Relaxed point defects in SrBa3Al8 (Pmm2)

Each is one defect in a periodic cell, named by the atoms that it adds and removes. Nearby atoms may have rearranged, and its site needn't be the most stable one. Unless it was free, the lattice is the bulk crystal's, which may come from another functional.

One interstitial N atom (Al32Ba12NSr4), relaxed in r2SCAN with the lattice free:
49
Lattice="-0.0368 8.2735 -7.9252 9.8545 -0.0013 -7.881 19.7112 -16.5496 -15.762" pbc="T T T"
Sr 24.623 -8.285 -27.277
Al 27.119 -11.003 -26.373
Al 24.674 -10.96 -24.977
Ba 22.181 -8.256 -24.225
Al 24.631 -9.704 -22.468
Al 19.669 -1.444 -22.452
Al 19.718 -6.842 -22.397
Al 19.793 -9.678 -22.315
Al 17.138 -1.401 -21.153
Al 17.26 -6.879 -20.981
Al 22.203 -9.7 -20.941
Ba 24.638 -12.427 -20.228
Ba 19.701 -4.061 -20.07
Sr 14.771 0.01 -19.388
Sr 19.738 -8.274 -19.323
Al 17.073 -2.617 -18.671
Al 22.176 -13.864 -18.48
Al 22.165 -10.978 -18.468
Al 17.229 -5.592 -18.519
Al 19.73 -13.906 -17.056
Al 19.722 -10.97 -17.062
Al 14.763 -5.6 -17.087
Al 14.685 -2.668 -17.11
Ba 17.252 -8.275 -16.367
Ba 12.313 -0.012 -16.32
Ba 17.274 -12.435 -15.293
Ba 12.277 -4.143 -15.298
Al 14.791 -6.858 -14.552
Al 9.826 1.388 -14.556
Al 14.789 -1.435 -14.531
Al 7.376 1.436 -13.156
Al 12.343 -6.853 -13.083
Al 12.313 -1.433 -13.072
Al 7.412 6.83 -13.087
Ba 14.861 -4.149 -12.364
Ba 9.848 4.112 -12.366
Sr 9.739 -0.138 -11.442
Al 12.374 -5.589 -10.592
Al 12.46 -2.695 -10.574
Al 7.396 2.645 -10.616
N 8.692 -1.923 -9.975
Al 9.899 -5.635 -9.161
Al 4.949 2.646 -9.195
Al 10.087 -2.644 -9.061
Ba 7.486 -0.103 -8.416
Ba 7.44 -4.04 -7.604
Ba 2.485 4.118 -7.433
Al 4.946 1.387 -6.649
Al 2.44 1.388 -5.193
